Relaxed surfaces of Sc3Ag2Zn2 (I4/mmm)

Miller indices refer to the conventional cell with roughly a = 3.4 Å, c = 22.5 Å. A slab's termination, or an adsorbate's site, needn't be the most stable one. Unless it was free, the lattice is the bulk crystal's, which may come from another functional.

A (001) slab (2 Ag, 3 Sc and 2 Zn atoms), relaxed in r2SCAN:
7
Lattice="3.425 0 0 0 3.425 0 0 0 24.4295" pbc="T T F"
Ag 0 0 7.351
Sc 1.713 1.713 8.969
Zn 0 0 10.678
Sc 1.713 1.713 12.215
Zn 0 0 13.751
Sc 1.713 1.713 15.46
Ag 0 0 17.079

A (110) slab (10 Ag, 15 Sc and 10 Zn atoms), relaxed in r2SCAN:
35
Lattice="4.8437 0 0 -2.4218 11.0533 0 0 0 24.5874" pbc="T T F"
Sc 0 3.258 7.414
Ag 2.422 4.775 7.428
Ag 0 6.279 7.428
Sc 2.422 7.795 7.414
Sc 0 0 7.571
Zn 2.422 1.625 7.567
Zn 0 9.429 7.567
Zn 0 1.677 9.863
Sc 2.422 3.237 9.852
Ag 0 4.752 9.862
Ag 2.422 6.302 9.862
Sc 0 7.816 9.852
Zn 2.422 9.376 9.863
Sc 2.422 0 9.954
Sc 0 0 12.294
Zn 2.422 1.711 12.294
Sc 0 3.223 12.294
Ag 2.422 4.775 12.294
Ag 0 6.278 12.294
Sc 2.422 7.83 12.294
Zn 0 9.342 12.294
Sc 2.422 0 14.633
Zn 0 1.677 14.725
Sc 2.422 3.237 14.735
Ag 0 4.752 14.725
Ag 2.422 6.302 14.725
Sc 0 7.816 14.735
Zn 2.422 9.376 14.725
Sc 0 0 17.017
Zn 2.422 1.625 17.02
Zn 0 9.429 17.02
Sc 0 3.258 17.173
Ag 2.422 4.775 17.159
Ag 0 6.279 17.159
Sc 2.422 7.795 17.173

A (107) slab (10 Ag, 15 Sc and 10 Zn atoms), relaxed in r2SCAN:
35
Lattice="3.425 0 0 -1.7125 16.3057 0 0 0 24.2844" pbc="T T F"
Ag 0 1.741 7.249
Ag 0 15.737 7.303
Sc 1.713 4.188 7.488
Sc 1.713 13.284 7.453
Sc 1.713 8.608 7.684
Zn 0 10.993 7.73
Zn 0 6.37 7.845
Sc 1.713 1.602 9.535
Ag 1.713 15.517 9.562
Ag 0 13.194 9.74
Zn 0 3.941 9.806
Zn 0 8.556 10.042
Sc 1.713 10.864 9.97
Sc 1.713 6.222 10.094
Zn 0 1.368 11.867
Sc 0 15.327 11.892
Ag 1.713 13.024 12.024
Sc 1.713 3.716 12.142
Ag 0 10.713 12.26
Zn 0 6.064 12.418
Sc 1.713 8.411 12.392
Sc 1.713 1.209 14.19
Zn 1.713 15.182 14.242
Sc 0 12.874 14.314
Zn 0 3.491 14.479
Ag 1.713 10.544 14.545
Sc 1.713 5.83 14.749
Ag 0 8.221 14.722
Zn 0 1.062 16.44
Zn 1.713 12.745 16.555
Sc 0 15.129 16.6
Sc 1.713 3.244 16.796
Sc 0 10.454 16.831
Ag 0 5.69 17.035
Ag 1.713 8.001 16.981

A (112) slab (10 Ag, 15 Sc and 10 Zn atoms), relaxed in r2SCAN:
35
Lattice="4.8437 0 0 0 11.3156 0 0 0 26.4025" pbc="T T F"
Ag 0 6.112 7.633
Sc 2.422 7.72 7.817
Zn 0 9.249 8.202
Sc 2.422 10.784 8.609
Zn 0 1.07 8.951
Sc 2.422 2.667 9.129
Ag 0 4.062 9.471
Ag 2.422 5.594 9.663
Sc 0 7.126 10.135
Zn 2.422 8.643 10.517
Sc 0 10.266 10.91
Zn 2.422 0.624 11.214
Sc 0 2.121 11.542
Ag 2.422 3.629 11.82
Ag 0 5.092 12.168
Sc 2.422 6.59 12.489
Zn 0 8.111 12.83
Sc 2.422 9.761 13.201
Zn 0 0.094 13.573
Sc 2.422 1.616 13.913
Ag 0 3.114 14.234
Ag 2.422 4.576 14.582
Sc 0 6.085 14.861
Zn 2.422 7.581 15.189
Sc 0 9.255 15.493
Zn 2.422 10.878 15.885
Sc 0 1.08 16.267
Ag 2.422 2.612 16.74
Ag 0 4.143 16.931
Sc 2.422 5.539 17.274
Zn 0 7.136 17.451
Sc 2.422 8.737 17.794
Zn 0 10.272 18.2
Sc 2.422 0.485 18.585
Ag 0 2.093 18.77
